Relaxed point defects in VS (P63/mmc)

Each is one defect in a periodic cell, named by the atoms that it adds and removes. Nearby atoms may have rearranged, and its site needn't be the most stable one. Unless it was free, the lattice is the bulk crystal's, which may come from another functional.

One interstitial Ga atom (GaS32V32, net moment 3 μB), relaxed in r2SCAN with the lattice free:
65
Lattice="6.9575 6.1165 5.8399 -6.9414 6.1351 5.8032 -6.9242 -6.2589 5.9305" pbc="T T T"
S -1.725 1.042 4.285
S -3.345 -2.066 4.391
S 3.556 4.134 4.413
S -3.486 4.14 4.464
S 0.005 4.125 4.458
V -5.073 -3.073 5.848
V -3.498 -0.022 5.789
V -0.07 -0.064 5.852
V -5.183 2.878 5.907
V -1.682 3.013 5.878
V 1.853 3.002 5.858
S -7.003 -3.827 7.242
S -5.235 -1.053 7.245
S 5.244 5.036 7.242
Ga -5.406 6.861 7.244
S -1.779 -1.125 7.342
S -3.394 1.888 7.315
S 0.08 1.954 7.323
S -1.828 5.094 7.259
S 1.719 5.073 7.255
S -6.872 1.873 7.388
S -5.16 4.523 7.653
V -1.665 3.058 8.739
V -3.51 6.028 8.745
V -0.054 6.089 8.719
V 3.481 6.056 8.72
V -6.935 -0.307 8.798
V -3.593 -0.112 8.798
V -8.525 3.049 8.775
V 1.822 3.065 8.766
V -6.98 5.7 8.85
V -8.641 -2.951 8.852
V -5.213 -2.955 8.853
V -5.064 2.672 8.964
S -8.628 0.944 10.146
S -1.83 1 10.126
S 1.749 7.179 10.106
S 0.05 4.08 10.242
S -5.273 7.147 10.152
S -1.745 7.181 10.152
S -3.395 4.025 10.267
S -5.241 0.783 10.4
S -6.836 3.892 10.387
S 0.082 10.279 10.355
V -10.36 0.1 11.604
V -0.248 0.131 11.644
V -0.012 6.185 11.621
V -8.586 2.943 11.728
V -1.813 2.931 11.683
V -3.505 6.179 11.659
V -1.655 9.071 11.722
V -7.039 -0.097 11.784
V -3.39 -0.037 11.783
V -5.046 2.89 11.766
S -5.195 5.005 13.113
S -1.737 5.019 13.074
S -6.847 1.933 13.235
S -3.377 8.112 13.192
S -10.275 2.04 13.302
S -3.385 1.968 13.32
V -6.953 5.954 14.611
V -3.468 5.954 14.611
V -8.491 3.053 14.71
V -5.191 3.098 14.705
S -5.226 7.153 15.984
